Relaxed structures from a DFT study of SiClF3 adsorbed on Si-terminated hexagonal MoSi2(10-11)

They can include metastable forms and reference structures, such as a clean host or a free molecule. Learned potentials proposed many of the starting structures, and made any amorphous part.

A slab (ClF3Mo18Si43), relaxed in rev-vdW-DF2 with the first 27 atoms held:
65
Lattice="10.3614 0 0 -1.1248 10.3002 0 0 0 25" pbc="T T F"
Si 4.466 0.665 6
Si 9.451 2.389 6.018
Si 7.545 4.098 6
Si 2.169 5.822 6.018
Si 0.262 7.532 6
Si 5.248 9.255 6.018
Si 1.502 1.751 6.596
Si 4.58 5.184 6.596
Si 7.659 8.617 6.596
Si 7.383 1.099 7.139
Mo 5.476 2.832 7.148
Si 0.1 4.532 7.139
Mo 8.555 6.265 7.148
Si 3.179 7.965 7.139
Mo 1.273 9.699 7.148
Mo 9.818 0.487 7.717
Mo 2.536 3.92 7.717
Mo 5.614 7.354 7.717
Si 3.408 1.566 8.296
Mo 8.417 3.292 8.287
Si 6.487 4.999 8.296
Mo 1.134 6.726 8.287
Si -0.796 8.433 8.296
Mo 4.213 10.159 8.287
Si 0.491 2.657 8.839
Si 3.57 6.09 8.839
Si 6.649 9.524 8.839
Si 1.391 0.373 9.374
Si 6.364 2.105 9.43
Si 4.471 3.806 9.373
Si 9.443 5.538 9.431
Si 7.549 7.24 9.373
Si 2.16 8.972 9.431
Si 8.769 1.481 10.085
Si 1.486 4.915 10.085
Si 4.564 8.349 10.085
Mo 2.343 2.558 10.476
Mo 5.421 5.993 10.477
Mo 8.5 9.425 10.478
Si 4.274 0.841 10.59
Si 7.354 4.275 10.589
Si 0.07 7.708 10.589
Mo 6.703 0.193 11.182
Mo 9.783 3.625 11.183
Mo 2.499 7.059 11.18
Mo 5.259 3.055 11.613
Mo 8.337 6.488 11.614
Mo 1.055 9.922 11.615
Si 0.317 1.28 11.833
Si 3.399 4.716 11.831
Si 6.475 8.148 11.831
Si 7.659 2.408 12.23
Si 0.376 5.843 12.231
Si 3.455 9.274 12.233
Si 8.777 0.02 12.829
Si 3.228 1.739 12.826
Si 1.5 3.456 12.821
Si 6.303 5.17 12.824
Si 4.574 6.888 12.828
Si 9.385 8.604 12.827
F 9.684 4.919 15.471
F 7.644 3.364 15.6
F 10.007 2.379 15.662
Si 9.116 3.597 16.123
Cl 9.128 3.755 18.128

A slab (ClF3Mo18Si43), relaxed in rev-vdW-DF2 with the first 27 atoms held:
65
Lattice="10.3614 0 0 -1.1248 10.3002 0 0 0 25" pbc="T T F"
Si 4.466 0.665 6
Si 9.451 2.389 6.018
Si 7.545 4.098 6
Si 2.169 5.822 6.018
Si 0.262 7.532 6
Si 5.248 9.255 6.018
Si 1.502 1.751 6.596
Si 4.58 5.184 6.596
Si 7.659 8.617 6.596
Si 7.383 1.099 7.139
Mo 5.476 2.832 7.148
Si 0.1 4.532 7.139
Mo 8.555 6.265 7.148
Si 3.179 7.965 7.139
Mo 1.273 9.699 7.148
Mo 9.818 0.487 7.717
Mo 2.536 3.92 7.717
Mo 5.614 7.354 7.717
Si 3.408 1.566 8.296
Mo 8.417 3.292 8.287
Si 6.487 4.999 8.296
Mo 1.134 6.726 8.287
Si -0.796 8.433 8.296
Mo 4.213 10.159 8.287
Si 0.491 2.657 8.839
Si 3.57 6.09 8.839
Si 6.649 9.524 8.839
Si 1.391 0.373 9.374
Si 6.364 2.104 9.431
Si 4.471 3.806 9.373
Si 9.443 5.539 9.43
Si 7.549 7.24 9.373
Si 2.161 8.972 9.431
Si 8.769 1.481 10.084
Si 1.487 4.913 10.082
Si 4.565 8.348 10.085
Mo 2.343 2.558 10.478
Mo 5.421 5.991 10.477
Mo 8.5 9.426 10.479
Si 4.275 0.84 10.591
Si 7.353 4.274 10.59
Si 0.071 7.709 10.589
Mo 6.703 0.191 11.181
Mo 9.782 3.626 11.177
Mo 2.5 7.058 11.18
Mo 5.259 3.055 11.615
Mo 8.339 6.487 11.613
Mo 1.055 9.921 11.615
Si 0.317 1.282 11.834
Si 3.396 4.714 11.832
Si 6.477 8.147 11.834
Si 7.659 2.405 12.228
Si 0.378 5.838 12.223
Si 3.455 9.272 12.233
Si 8.778 0.021 12.831
Si 3.227 1.74 12.826
Si 1.491 3.453 12.828
Si 6.307 5.173 12.825
Si 4.573 6.886 12.829
Si 9.383 8.603 12.826
F 0.278 6.059 15.548
Cl 8.849 3.707 15.692
F 8.152 6.586 15.901
Si 9.313 5.581 16.265
F 9.55 5.632 17.824

A slab (ClF3Mo18Si43), relaxed in rev-vdW-DF2 with the first 27 atoms held:
65
Lattice="10.3614 0 0 -1.1248 10.3002 0 0 0 25" pbc="T T F"
Si 4.466 0.665 6
Si 9.451 2.389 6.018
Si 7.545 4.098 6
Si 2.169 5.822 6.018
Si 0.262 7.532 6
Si 5.248 9.255 6.018
Si 1.502 1.751 6.596
Si 4.58 5.184 6.596
Si 7.659 8.617 6.596
Si 7.383 1.099 7.139
Mo 5.476 2.832 7.148
Si 0.1 4.532 7.139
Mo 8.555 6.265 7.148
Si 3.179 7.965 7.139
Mo 1.273 9.699 7.148
Mo 9.818 0.487 7.717
Mo 2.536 3.92 7.717
Mo 5.614 7.354 7.717
Si 3.408 1.566 8.296
Mo 8.417 3.292 8.287
Si 6.487 4.999 8.296
Mo 1.134 6.726 8.287
Si -0.796 8.433 8.296
Mo 4.213 10.159 8.287
Si 0.491 2.657 8.839
Si 3.57 6.09 8.839
Si 6.649 9.524 8.839
Si 1.391 0.373 9.373
Si 6.364 2.105 9.431
Si 4.47 3.806 9.374
Si 9.443 5.538 9.431
Si 7.549 7.239 9.374
Si 2.161 8.972 9.43
Si 8.769 1.481 10.086
Si 1.486 4.915 10.085
Si 4.566 8.346 10.082
Mo 2.342 2.559 10.478
Mo 5.422 5.991 10.478
Mo 8.499 9.425 10.477
Si 4.275 0.843 10.588
Si 7.354 4.273 10.59
Si 0.071 7.707 10.589
Mo 6.704 0.191 11.18
Mo 9.782 3.625 11.182
Mo 2.5 7.059 11.18
Mo 5.259 3.054 11.615
Mo 8.338 6.488 11.615
Mo 1.056 9.921 11.612
Si 0.319 1.28 11.834
Si 3.395 4.714 11.833
Si 6.475 8.147 11.832
Si 7.659 2.406 12.233
Si 0.378 5.84 12.233
Si 3.457 9.274 12.223
Si 8.778 0.02 12.829
Si 3.227 1.736 12.825
Si 1.495 3.453 12.831
Si 6.307 5.172 12.826
Si 4.572 6.885 12.827
Si 9.385 8.604 12.821
F 1.405 7.441 15.396
F 3.305 9.156 15.549
Si 1.943 8.689 16.203
Cl 0.604 10.188 16.19
F 2.242 8.227 17.682

A slab (ClF3Mo18Si43), relaxed in rev-vdW-DF2 with the first 27 atoms held:
65
Lattice="10.3614 0 0 -1.1248 10.3002 0 0 0 25" pbc="T T F"
Si 4.466 0.665 6
Si 9.451 2.389 6.018
Si 7.545 4.098 6
Si 2.169 5.822 6.018
Si 0.262 7.532 6
Si 5.248 9.255 6.018
Si 1.502 1.751 6.596
Si 4.58 5.184 6.596
Si 7.659 8.617 6.596
Si 7.383 1.099 7.139
Mo 5.476 2.832 7.148
Si 0.1 4.532 7.139
Mo 8.555 6.265 7.148
Si 3.179 7.965 7.139
Mo 1.273 9.699 7.148
Mo 9.818 0.487 7.717
Mo 2.536 3.92 7.717
Mo 5.614 7.354 7.717
Si 3.408 1.566 8.296
Mo 8.417 3.292 8.287
Si 6.487 4.999 8.296
Mo 1.134 6.726 8.287
Si -0.796 8.433 8.296
Mo 4.213 10.159 8.287
Si 0.491 2.657 8.839
Si 3.57 6.09 8.839
Si 6.649 9.524 8.839
Si 1.392 0.373 9.373
Si 6.365 2.105 9.429
Si 4.47 3.806 9.374
Si 9.443 5.538 9.431
Si 7.549 7.24 9.374
Si 2.16 8.971 9.431
Si 8.77 1.48 10.082
Si 1.486 4.914 10.085
Si 4.565 8.347 10.084
Mo 2.342 2.558 10.477
Mo 5.421 5.992 10.479
Mo 8.5 9.425 10.478
Si 4.274 0.841 10.589
Si 7.353 4.276 10.589
Si 0.071 7.707 10.591
Mo 6.703 0.192 11.177
Mo 9.782 3.624 11.18
Mo 2.5 7.057 11.181
Mo 5.26 3.053 11.613
Mo 8.338 6.488 11.616
Mo 1.055 9.921 11.615
Si 0.317 1.28 11.832
Si 3.398 4.713 11.834
Si 6.474 8.149 11.835
Si 7.66 2.405 12.223
Si 0.376 5.839 12.233
Si 3.455 9.272 12.226
Si 8.774 0.02 12.828
Si 3.227 1.739 12.825
Si 1.494 3.452 12.829
Si 6.305 5.168 12.827
Si 4.575 6.888 12.831
Si 9.384 8.606 12.826
F 7.483 2.496 15.545
Cl 5.74 0.107 15.676
F 4.988 2.969 15.919
Si 6.17 1.985 16.265
F 6.416 2.024 17.822

A slab (ClF3Mo18Si43), relaxed in rev-vdW-DF2 with the first 27 atoms held:
65
Lattice="10.3614 0 0 -1.1248 10.3002 0 0 0 25" pbc="T T F"
Si 4.466 0.665 6
Si 9.451 2.389 6.018
Si 7.545 4.098 6
Si 2.169 5.822 6.018
Si 0.262 7.532 6
Si 5.248 9.255 6.018
Si 1.502 1.751 6.596
Si 4.58 5.184 6.596
Si 7.659 8.617 6.596
Si 7.383 1.099 7.139
Mo 5.476 2.832 7.148
Si 0.1 4.532 7.139
Mo 8.555 6.265 7.148
Si 3.179 7.965 7.139
Mo 1.273 9.699 7.148
Mo 9.818 0.487 7.717
Mo 2.536 3.92 7.717
Mo 5.614 7.354 7.717
Si 3.408 1.566 8.296
Mo 8.417 3.292 8.287
Si 6.487 4.999 8.296
Mo 1.134 6.726 8.287
Si -0.796 8.433 8.296
Mo 4.213 10.159 8.287
Si 0.491 2.657 8.839
Si 3.57 6.09 8.839
Si 6.649 9.524 8.839
Si 1.391 0.373 9.374
Si 6.364 2.105 9.43
Si 4.47 3.806 9.372
Si 9.443 5.538 9.431
Si 7.549 7.24 9.373
Si 2.16 8.972 9.431
Si 8.769 1.481 10.085
Si 1.486 4.915 10.085
Si 4.564 8.348 10.085
Mo 2.343 2.558 10.476
Mo 5.421 5.992 10.477
Mo 8.5 9.425 10.478
Si 4.274 0.841 10.59
Si 7.354 4.275 10.589
Si 0.07 7.708 10.59
Mo 6.703 0.193 11.182
Mo 9.783 3.624 11.182
Mo 2.499 7.059 11.181
Mo 5.259 3.055 11.612
Mo 8.337 6.487 11.615
Mo 1.055 9.922 11.615
Si 0.317 1.28 11.833
Si 3.399 4.716 11.831
Si 6.475 8.148 11.831
Si 7.658 2.408 12.228
Si 0.376 5.842 12.232
Si 3.455 9.274 12.233
Si 8.776 0.019 12.828
Si 3.228 1.739 12.826
Si 1.499 3.455 12.822
Si 6.303 5.169 12.824
Si 4.573 6.888 12.828
Si 9.385 8.604 12.827
F 9.635 4.81 15.496
F 7.633 3.202 15.554
F 10.019 2.28 15.689
Si 9.081 3.472 16.126
Cl 9.02 3.619 18.131
